Relaxed structures: Cmcm BaPd(010) on Aea2 Si2CN4(100)

5 cells of BaPd(010) on 3 of Si2CN4(100), with [20-1] along [01-3]; the film is strained by +1.3% and −1.6% in the plane and +0.4% along its normal. The learned potential PET-MAD placed the film on the substrate, for up to three pairs of terminations. DFT then relaxed up to 6 Å on each side of the interface, with the rest of the substrate held and the rest of the film rigid, and the same atoms of each slab alone.

The interface (20 Ba, 21 C, 84 N, 20 Pd and 42 Si atoms), relaxed in r2SCAN+rVV10:
187
Lattice="7.2527 6.9684 0 -7.2527 6.9684 0 0 0 43.2" pbc="T T F"
N -0.733 2.68 7.334
N -3.151 9.649 7.334
N 1.685 9.649 7.334
Si -2.223 2.332 7.827
N -4.987 5.424 7.82
N -0.152 5.425 7.82
N 4.683 5.424 7.82
C -5.122 6.603 7.79
C -0.287 6.603 7.79
C 4.548 6.603 7.79
N -5.366 7.804 7.759
N -0.531 7.804 7.759
N 4.304 7.804 7.759
Si -4.64 9.3 7.827
Si 0.195 9.3 7.827
Si -0.022 3.79 8.35
Si -2.439 10.758 8.35
Si 2.396 10.758 8.35
N -3.172 3.497 8.626
N 1.663 3.497 8.626
N -0.755 10.465 8.626
N -0.738 3.741 9.965
N -3.155 10.709 9.965
N 1.68 10.709 9.965
Si -2.417 4.102 10.084
Si 2.419 4.102 10.084
Si 0.001 11.07 10.084
N -2.688 5.763 10.268
N 2.147 5.763 10.268
N -0.27 12.732 10.268
C -2.635 6.93 10.567
C 2.201 6.93 10.567
C 7.036 6.93 10.567
N -0.228 1.131 10.853
N -2.646 8.1 10.853
N 2.189 8.1 10.853
Si 0.004 2.788 11.193
Si -2.413 9.756 11.193
Si 2.422 9.756 11.193
N -3.163 3.189 11.352
N 1.672 3.189 11.352
N -0.746 10.158 11.352
N -0.737 3.167 12.703
N -3.154 10.136 12.703
N 1.681 10.136 12.703
Si -2.412 2.816 12.858
Si 2.423 2.816 12.858
Si 0.005 9.784 12.858
N -5.109 8.164 13.242
N -0.274 8.164 13.242
N 4.561 8.164 13.242
C -5.077 6.968 13.383
C -0.242 6.968 13.383
C 4.593 6.968 13.383
N -5.109 5.772 13.525
N -0.274 5.772 13.525
N 4.561 5.772 13.525
Si 0.005 4.153 13.909
Si -2.412 11.121 13.909
Si 2.423 11.121 13.909
N -3.154 3.801 14.063
N 1.681 3.801 14.063
N -0.737 10.769 14.063
N -0.737 3.801 15.427
N -3.154 10.769 15.427
N 1.681 10.769 15.427
Si -2.412 4.153 15.581
Si 2.423 4.153 15.581
Si 0.005 11.121 15.581
N -2.692 5.772 15.966
N 2.144 5.772 15.966
N -0.274 12.741 15.966
C -2.66 6.968 16.107
C 2.175 6.968 16.107
C 7.01 6.968 16.107
N -0.274 1.196 16.248
N -2.692 8.164 16.248
N 2.144 8.164 16.248
Si 0.005 2.816 16.632
Si -2.412 9.784 16.632
Si 2.423 9.784 16.632
N -3.154 3.167 16.787
N 1.681 3.167 16.787
N -0.737 10.136 16.787
N -0.737 3.167 18.15
N -3.154 10.136 18.15
N 1.681 10.136 18.15
Si -2.412 2.816 18.304
Si 2.423 2.816 18.304
Si 0.005 9.784 18.304
N -5.109 8.164 18.689
N -0.274 8.164 18.689
N 4.561 8.164 18.689
C -5.077 6.968 18.83
C -0.242 6.968 18.83
C 4.593 6.968 18.83
N -5.109 5.772 18.971
N -0.274 5.772 18.971
N 4.561 5.772 18.971
Si 0.005 4.153 19.356
Si -2.412 11.121 19.356
Si 2.423 11.121 19.356
N -3.154 3.801 19.51
N 1.681 3.801 19.51
N -0.737 10.769 19.51
N -0.741 3.793 20.869
N -3.154 10.768 20.882
N 1.675 10.755 20.874
Si -2.404 4.22 21.007
Si 2.426 4.201 21.012
Si 0.007 11.15 21.014
N -2.616 5.886 21.308
N 2.172 5.857 21.327
N -0.186 12.814 21.331
C 2.205 7.023 21.634
C 7.057 7.013 21.63
C -2.647 7.041 21.651
N -0.258 1.205 21.973
N -2.731 8.191 22.022
N 2.189 8.187 21.963
Si 0.01 2.895 22.146
N 1.696 3.22 22.217
N -3.158 3.288 22.234
Si -2.435 9.871 22.183
Si 2.426 9.869 22.157
N -0.734 10.162 22.219
N -0.755 3.389 23.615
N 4.874 6.058 23.611
N 1.682 10.337 23.658
N -3.156 10.394 23.687
Si -2.429 3.097 23.787
Si 2.399 3.166 23.804
C 4.75 7.23 23.837
Si -0.008 10.065 23.785
C -4.893 7.284 24.245
N 4.631 8.383 24.227
N -4.857 6.071 24.266
C -0.329 7.222 24.449
N -5.092 8.479 24.388
N -0.536 6.032 24.537
N -0.216 8.444 24.479
Si -2.334 11.618 24.715
N 1.638 4.245 24.805
N -0.7 11.164 24.825
Si -0.035 4.316 24.922
Si 2.426 11.353 24.91
N -3.199 3.933 24.999
Ba -0.007 13.82 25.868
Ba 3.178 8.567 26.493
Ba -2.546 5.982 26.554
Ba -0.922 9.682 26.979
Pd -0.862 3.472 27.081
Pd 4.708 5.479 27.079
Ba 2.17 4.117 27.218
Pd 1.719 11.404 27.226
Pd 0.686 7.013 28.234
Pd -3.958 8.42 28.431
Pd -3.129 3.596 28.924
Pd 0.749 2.038 28.976
Pd -0.355 12.02 28.98
Pd 3.085 6.389 29.207
Pd -1.614 7.709 29.437
Ba 5.595 7.8 29.941
Ba -0.35 4.862 30.02
Ba -4.732 6.193 30.036
Ba 1.372 9.22 30.109
Ba -2.977 10.611 30.241
Ba 1.24 2.156 32.627
Ba -3.112 3.55 32.627
Ba 2.69 6.337 32.627
Ba -1.661 7.731 32.627
Ba -0.211 11.912 32.627
Pd -0.214 4.949 33.465
Pd -4.566 6.343 33.465
Pd 5.588 7.737 33.465
Pd 1.236 9.13 33.465
Pd -3.115 10.524 33.465
Pd 1.957 4.246 34.976
Pd -2.394 5.64 34.976
Pd -6.746 7.034 34.976
Pd 3.408 8.427 34.976
Pd -0.944 9.821 34.976
Ba -0.942 2.853 35.956
Ba 4.86 5.641 35.956
Ba 0.509 7.034 35.956
Ba -3.843 8.428 35.956
Ba 1.959 11.216 35.956

The strained slab of Cmcm BaPd(010) alone (20 Ba and 20 Pd atoms), relaxed in r2SCAN+rVV10:
40
Lattice="7.2527 6.9684 0 -7.2527 6.9684 0 0 0 22.4" pbc="T T F"
Ba 1.982 4.271 6.594
Ba -2.373 5.67 6.597
Ba -6.72 7.06 6.595
Ba 3.436 8.459 6.591
Ba -0.919 9.851 6.596
Pd -0.927 2.885 7.586
Pd 4.89 5.671 7.585
Pd 0.525 7.064 7.593
Pd -3.834 8.458 7.588
Pd 1.972 11.244 7.59
Pd 1.249 2.189 9.1
Pd -3.098 3.591 9.095
Pd 2.707 6.366 9.09
Pd -1.654 7.771 9.092
Pd -0.197 11.951 9.109
Ba -0.198 4.971 9.922
Ba -4.552 6.366 9.928
Ba 5.604 7.762 9.922
Ba 1.254 9.152 9.921
Ba -3.096 10.55 9.924
Ba 1.252 2.184 12.48
Ba -3.1 3.578 12.48
Ba 2.702 6.365 12.48
Ba -1.649 7.759 12.48
Ba -0.199 11.94 12.48
Pd -0.202 4.978 13.318
Pd -4.554 6.371 13.318
Pd 5.6 7.765 13.318
Pd 1.249 9.159 13.318
Pd -3.103 10.552 13.318
Pd 1.969 4.274 14.828
Pd -2.382 5.668 14.828
Pd -6.734 7.062 14.828
Pd 3.42 8.456 14.828
Pd -0.932 9.849 14.828
Ba -0.93 2.882 15.809
Ba 4.872 5.669 15.809
Ba 0.521 7.063 15.809
Ba -3.831 8.456 15.809
Ba 1.971 11.244 15.809
